Relaxed surfaces of V2B (I4/m)

Miller indices refer to the conventional cell with roughly a = 5.3 Å, c = 4.4 Å. A slab's termination, or an adsorbate's site, needn't be the most stable one. Unless it was free, the lattice is the bulk crystal's, which may come from another functional.

A (101) slab (10 B and 20 V atoms), relaxed in r2SCAN:
30
Lattice="4.359 0 0 -1.1346 4.2088 0 0 0 30.5223" pbc="T T F"
V 2.85 2.317 7.416
B 0.667 2.813 7.782
V 0.652 0.634 7.901
V 2.841 0.135 9.004
B 1.592 2.109 9.198
V -0.551 2.579 9.606
V 0.704 0.61 10.684
B 2.921 1.09 11.134
V 1.721 3.073 11.276
V -0.408 2.595 12.437
B 3.886 0.363 12.579
V 1.749 0.854 13.02
V 1.836 3.079 14.098
B -0.301 3.57 14.539
V 3.988 1.338 14.676
V 1.864 0.858 15.846
B 0.659 2.835 15.983
V 2.881 3.325 16.424
V -0.256 1.341 17.502
B 1.966 1.833 17.944
V 0.766 3.81 18.086
V 2.997 3.331 19.246
B 2.932 1.106 19.388
V 0.789 1.586 19.838
V 0.91 3.825 20.916
B 4.26 0.087 21.324
V 3.012 2.061 21.519
V 0.842 1.562 22.621
B -0.308 3.591 22.741
V 1.868 4.087 23.106

A (211) slab (12 B and 24 V atoms), relaxed in r2SCAN:
36
Lattice="4.359 0 0 -0.9553 6.8542 0 0 0 25.9082" pbc="T T F"
B 1.724 4.387 7.408
V 0.502 0.892 7.53
V -0.52 4.832 7.713
V 2.825 2.466 7.78
V 1.714 6.515 8.048
B 0.731 3.08 8.063
B 3.682 1.111 9.415
V 1.708 4.472 9.57
V 1.543 1.653 9.772
V -0.432 6.119 9.807
V 3.839 3.313 10.071
B 1.788 6.663 10.274
B 0.472 4.772 11.467
V 3.773 1.245 11.628
V 1.671 2.925 11.912
V 2.699 5.276 11.91
V 1.534 0.119 12.21
B -0.465 3.435 12.332
B 2.554 1.565 13.576
V 0.556 4.881 13.698
V 0.419 2.075 13.996
V 2.794 6.579 13.998
V 2.675 3.755 14.281
B 1.618 0.228 14.441
B -0.653 5.191 15.634
V 2.61 1.687 15.838
V 0.547 3.347 16.136
V 1.566 5.735 16.101
V 0.382 0.528 16.338
B 2.767 3.889 16.493
B 1.358 1.92 17.846
V -0.58 5.339 17.86
V 3.624 2.534 18.128
V 2.609 0.168 18.195
V 1.588 4.108 18.378
B 0.366 0.613 18.5

A (110) slab (8 B and 16 V atoms), relaxed in r2SCAN with the first 9 atoms held:
24
Lattice="4.359 0 0 -2.0898 3.8254 0 0 0 28.373" pbc="T T F"
V 2.791 0.93 12.315
B 0.654 1.102 12.955
B 1.615 2.723 12.955
V -0.522 2.895 13.595
V 3.809 0.326 14.778
V 1.685 1.586 14.881
V -0.433 2.843 16.064
B 0.481 0.81 16.704
B 1.788 3.015 16.704
V 3.838 0.309 7.38
V 1.713 1.57 7.567
V -0.424 2.837 8.456
B 0.462 0.79 9.244
B 1.797 3.041 9.244
V 2.683 0.994 9.841
V 0.582 2.241 11.029
V -1.538 3.498 11.148
V 2.701 0.984 17.353
V 0.572 2.246 18.478
V -1.537 3.498 18.659
V 2.826 0.909 19.895
B 0.679 1.171 20.372
B 1.567 2.669 20.372
V -0.569 2.923 20.985

A (001) slab (10 B and 20 V atoms), relaxed in r2SCAN:
30
Lattice="5.3019 0 0 0 5.3019 0 0 0 25.34" pbc="T T F"
B 0 0 7.518
V 1.809 0.893 8.256
V 4.409 1.809 8.256
V 0.893 3.493 8.256
V 3.493 4.409 8.256
B 0 0 9.26
B 2.651 2.651 9.487
V 3.562 0.845 10.457
V 0.845 1.74 10.457
V 4.457 3.562 10.457
V 1.74 4.457 10.457
B 2.651 2.651 11.383
B 0 0 11.707
V 1.813 0.906 12.67
V 4.396 1.813 12.67
V 0.906 3.489 12.67
V 3.489 4.396 12.67
B 0 0 13.633
B 2.651 2.651 13.957
V 3.562 0.845 14.883
V 0.845 1.74 14.883
V 4.457 3.562 14.883
V 1.74 4.457 14.883
B 2.651 2.651 15.853
B 0 0 16.08
V 1.809 0.893 17.084
V 4.409 1.809 17.084
V 0.893 3.493 17.084
V 3.493 4.409 17.084
B 0 0 17.822

A (121) slab (12 B and 24 V atoms), relaxed in r2SCAN:
36
Lattice="4.359 0 0 0.9553 6.8542 0 0 0 26.2276" pbc="T T F"
B 1.271 6.265 7.433
V 2.717 2.361 7.569
V 0.585 4.134 7.89
V 3.561 6.319 7.854
V 0.524 1.334 8.305
B 2.777 4.314 8.527
B 3.707 3.003 9.39
V 1.534 5.969 9.599
V 2.778 0.922 9.904
V 1.568 3.195 10.003
V 3.779 4.992 10.373
B 0.645 1.132 10.584
B 2.565 6.635 11.461
V 3.809 2.773 11.688
V 1.657 4.582 12.05
V 4.782 6.83 12.092
V 1.684 1.775 12.456
B 3.879 4.775 12.674
B 0.48 3.428 13.554
V 2.675 6.427 13.772
V 3.936 1.372 14.136
V 2.702 3.62 14.178
V 4.909 5.43 14.54
B 1.794 1.567 14.766
B 2.759 0.216 15.643
V 0.58 3.21 15.854
V 2.791 5.008 16.225
V 0.626 0.426 16.324
V 2.825 2.233 16.629
B 5.011 5.199 16.838
B 1.582 3.889 17.701
V 2.88 0.014 17.922
V 3.774 4.069 18.338
V 0.798 1.883 18.373
V 1.642 5.842 18.659
B 3.088 1.937 18.795

A (112) slab (12 B and 24 V atoms), relaxed in r2SCAN:
36
Lattice="4.359 0 0 0 7.4981 0 0 0 25.3833" pbc="T T F"
V 0.908 1.873 7.394
V 4.011 4.333 7.999
V 4.007 6.917 7.994
B 1.844 0.042 8.114
B 1.848 3.706 8.113
V 2.954 1.873 8.574
V 1.772 5.623 9.062
B 2.791 0.003 9.761
B 2.791 3.745 9.76
V 0.636 0.62 9.867
V 0.636 3.129 9.865
V 3.974 5.623 10.456
V 2.885 1.874 11.134
V 1.816 4.398 11.726
V 1.816 6.848 11.727
B 4.02 3.757 11.829
B 4.02 7.489 11.828
V 0.746 1.874 12.352
V 3.971 5.624 13.032
B 0.698 0.009 13.555
B 0.698 3.741 13.555
V 2.901 0.65 13.657
V 2.901 3.1 13.657
V 1.833 5.624 14.25
V 0.744 1.875 14.928
V 4.081 4.369 15.518
V 4.081 6.879 15.517
B 1.926 3.753 15.623
B 1.926 7.495 15.623
V 2.946 1.875 16.321
V 1.763 5.625 16.81
B 2.87 3.792 17.27
B 2.874 7.456 17.27
V 0.71 0.581 17.389
V 0.707 3.165 17.384
V 3.81 5.625 17.989

A (332) slab (20 B and 40 V atoms), relaxed in r2SCAN:
60
Lattice="7.4981 0 0 0 7.6528 0 0 0 24.5313" pbc="T T F"
V 5.549 0.301 7.434
V 6.716 2.834 7.43
V 5.745 5.422 7.394
V 4.505 2.9 7.533
B 7.375 6.954 7.461
B 3.854 6.578 7.554
B 3.756 4.986 8.274
V 1.786 6.075 8.297
V 3.156 0.873 8.397
V 1.926 3.442 8.449
V 0.577 0.985 8.54
B 7.493 4.611 8.58
B 7.478 3.015 9.477
V 6.839 6.601 9.548
V 5.69 1.514 9.557
B 3.753 2.64 9.643
V 5.529 4.134 9.568
V 4.392 6.685 9.636
B 3.741 1.038 10.548
V 3.124 4.67 10.531
V 1.808 2.166 10.615
V 1.923 7.234 10.563
B 7.495 0.711 10.744
V 0.654 4.739 10.686
B 0.01 6.744 11.649
V 6.845 2.729 11.676
V 5.683 5.303 11.726
V 5.568 0.207 11.757
V 4.393 2.785 11.779
B 3.742 6.423 11.82
B 3.756 4.801 12.712
V 3.105 0.786 12.752
V 1.93 3.364 12.774
V 1.815 5.921 12.806
V 0.653 0.842 12.855
B 7.488 4.48 12.882
B 0.003 2.861 13.788
V 6.844 6.485 13.845
V 5.69 1.405 13.917
B 3.757 2.533 13.983
V 5.575 3.99 13.969
V 4.374 6.554 14
B 3.745 0.931 14.888
V 3.106 4.539 14.895
V 1.808 2.057 14.974
V 0.659 4.623 14.983
V 1.969 7.09 14.964
B 0.02 0.556 15.054
V 6.921 2.586 15.991
B 0.005 6.612 15.951
V 5.572 0.129 16.082
V 4.342 2.698 16.135
V 5.712 5.149 16.234
B 3.742 6.238 16.257
V 2.993 0.671 16.998
B 3.644 4.645 16.978
V 0.782 0.737 17.101
V 1.949 3.27 17.098
B 0.123 4.27 17.07
V 1.753 5.802 17.138

A (111) slab (16 B and 32 V atoms), relaxed in r2SCAN:
48
Lattice="6.9205 0 0 2.8585 6.3025 0 0 0 25.8074" pbc="T T F"
B 7.557 4.929 7.495
V 7.86 2.73 7.568
V 6.058 0.325 7.921
V 4.955 2.376 8.021
V 3.326 0.054 8.324
B 6.36 4.152 8.429
B 1.208 0.795 8.71
V 4.125 4.827 8.855
V 2.704 2.44 9.306
V 8.374 4.653 9.413
V 6.808 2.29 9.729
B 0.044 0.062 9.914
B 4.664 2.994 10.18
V 4.751 0.746 10.273
V 6.134 4.711 10.681
V 2.002 0.548 10.805
V 3.378 4.488 11.228
B 3.476 2.237 11.373
B 8.108 5.234 11.607
V 8.226 2.996 11.704
V 6.725 0.641 12.144
V 5.462 2.751 12.23
V 3.957 0.387 12.683
B 6.923 4.459 12.784
B 1.803 1.164 13.023
V 4.769 5.236 13.124
V 3.263 2.872 13.577
V 8.921 4.983 13.664
V 7.42 2.628 14.103
B 0.618 0.39 14.2
B 5.25 3.387 14.434
V 5.347 1.136 14.58
V 6.723 5.075 15.003
V 2.592 0.913 15.126
V 3.974 4.878 15.535
B 4.062 2.629 15.627
B 8.682 5.561 15.893
V 1.917 3.333 16.078
V 7.272 0.97 16.394
V 6.022 3.183 16.502
V 4.601 0.797 16.952
B 7.518 4.828 17.097
B 2.365 1.472 17.378
V 5.4 5.569 17.483
V 3.771 3.248 17.787
V 2.667 5.299 17.886
V 7.786 2.894 18.24
B 1.169 0.695 18.312

A (103) slab (16 B and 32 V atoms), relaxed in r2SCAN:
48
Lattice="5.3019 0 0 -2.651 8.258 0 0 0 26.3695" pbc="T T F"
B 2.685 7.173 7.536
V 3.483 5.257 7.878
V 0.83 6.207 8.086
V -0.84 7.902 8.466
V 4.424 0.511 8.704
B -0.027 4.178 8.777
V 0.922 2.154 9.123
B 2.656 6.783 9.242
V 3.54 2.982 9.352
V 1.836 4.74 9.849
B 2.647 1.014 10.116
V -0.913 5.652 10.115
B -0.011 3.653 10.505
V 0.914 7.284 10.58
V -1.799 8.147 10.817
V 4.457 1.653 11.289
V 1.717 2.499 11.53
B 2.653 6.122 11.537
B 2.654 0.52 11.946
V 3.56 4.107 11.981
V 0.843 4.977 12.224
V -0.828 6.734 12.718
B -0.008 2.964 13
V 1.745 7.606 12.96
V 0.906 0.967 13.41
B 2.659 5.609 13.37
V 3.479 1.839 13.652
V 1.808 3.596 14.146
V -0.909 4.466 14.389
B -0.003 8.053 14.423
B -0.002 2.45 14.832
V 0.934 6.074 14.84
V -1.806 6.92 15.08
V 4.45 0.426 15.552
V 1.737 1.289 15.79
B 2.662 4.92 15.864
V 3.564 2.921 16.254
B 0.004 7.559 16.253
V 0.815 3.833 16.521
V -0.889 5.591 17.018
B -0.005 1.79 17.127
V 1.729 6.418 17.247
B 2.678 4.395 17.593
V -1.773 8.062 17.665
V 3.491 0.67 17.904
V 1.821 2.366 18.283
V -0.832 3.316 18.492
B -0.034 1.4 18.833

A (310) slab (14 B and 28 V atoms), relaxed in r2SCAN:
42
Lattice="4.4478 0 0 -2.2239 8.3831 0 0 0 25.2843" pbc="T T F"
V 2.224 5.242 7.357
V 2.224 8.14 7.4
B 0.85 1.721 7.776
B 3.598 1.721 7.776
V 0 3.744 7.937
V 0 6.346 8.028
V 2.224 0.309 8.842
V 2.224 3.012 8.947
B -1.31 5.022 9.317
B 1.31 5.022 9.317
V 2.224 7.062 9.529
V 0 1.369 9.754
V 0 3.656 10.631
V 0 6.367 10.655
B -0.907 8.366 10.956
B 0.907 8.366 10.956
V 2.224 2.006 11.251
V 2.224 4.741 11.316
V 2.224 7.007 12.301
V 0 1.334 12.352
B 0.936 3.353 12.642
B 3.512 3.353 12.642
V 0 5.372 12.933
V 0 8.082 12.984
V 2.224 1.965 13.968
V 2.224 4.701 14.034
B -1.317 6.723 14.328
B 1.317 6.723 14.328
V 0 0.34 14.629
V 0 3.05 14.654
V 0 5.337 15.53
V 0 8.028 15.755
B 1.31 1.685 15.968
B 3.137 1.685 15.968
V 2.224 3.695 16.338
V 2.224 6.398 16.442
V 0 0.36 17.256
V 0 2.963 17.347
B -0.85 4.985 17.509
B 0.85 4.985 17.509
V 2.224 1.465 17.927
V 0 6.949 17.884

A (130) slab (14 B and 28 V atoms), relaxed in r2SCAN:
42
Lattice="4.4478 0 0 -2.2239 8.3831 0 0 0 25.1057" pbc="T T F"
V 0 3.099 7.294
V 0 6.6 7.379
B 1.366 1.586 7.67
B 3.082 1.586 7.67
V 2.224 5.316 7.842
V 2.224 8.165 7.769
V 2.224 0.168 9.006
V 2.224 3.132 8.977
B -1.313 6.719 9.21
B 1.313 6.719 9.21
V 0 4.802 9.335
V 0 1.932 9.464
V 2.224 5.274 10.626
V 2.224 8.134 10.663
B 0.92 3.382 10.868
B 3.527 3.382 10.868
V 2.224 1.455 11.114
V 0 6.928 11.124
V 0 1.919 12.306
V 0 4.799 12.331
B 1.297 0 12.553
B 3.15 0 12.553
V 2.224 3.584 12.774
V 2.224 6.464 12.8
V 2.224 1.455 13.982
V 0 6.928 13.992
B -1.303 5.001 14.238
B 1.303 5.001 14.238
V 0 0.249 14.442
V 0 3.109 14.48
V 2.224 6.451 15.642
V 2.224 3.581 15.771
B 0.911 1.665 15.895
B 3.537 1.665 15.895
V 0 5.251 16.129
V 0 8.215 16.099
V 0 0.218 17.336
V 0 3.067 17.263
B -0.858 6.798 17.435
B 0.858 6.798 17.435
V 2.224 1.783 17.727
V 2.224 5.284 17.811
